Relaxed point defects in BaFe2Al9 (P6/mmm)

Each is one defect in a periodic cell, named by the atoms that it adds and removes. Nearby atoms may have rearranged, and its site needn't be the most stable one. Unless it was free, the lattice is the bulk crystal's, which may come from another functional.

One interstitial H atom (Al18Ba2Fe4H), relaxed in r2SCAN with the lattice free:
25
Lattice="0 0 -7.9173 3.9585 6.8563 0 4.0409 -6.9038 0" pbc="T T T"
Fe 4.05 -2.305 -7.91
Fe 3.984 2.305 -7.91
Ba 3.951 6.837 -7.911
Al 4.031 -3.894 -5.937
Al 2.594 -1.516 -5.937
Al 5.286 -1.457 -5.937
Al 5.395 1.437 -5.937
Al 2.617 1.493 -5.937
Al 4.1 3.799 -5.937
H 3.043 5.265 -5.937
Fe 4.05 -2.305 -3.964
Fe 3.984 2.305 -3.964
Ba 3.951 6.837 -3.963
Al 2.039 -3.434 -3.942
Al 4.012 -0.002 -3.942
Al 1.955 3.38 -3.918
Al 4.011 -3.907 -1.979
Al 2.641 -1.487 -1.979
Al 5.414 -1.515 -1.979
Al 2.616 1.47 -1.979
Al 5.396 1.493 -1.979
Al 3.986 3.88 -1.979
Al 2.039 -3.434 -0.015
Al 4.012 -0.002 -0.015
Al 1.955 3.38 -0.04
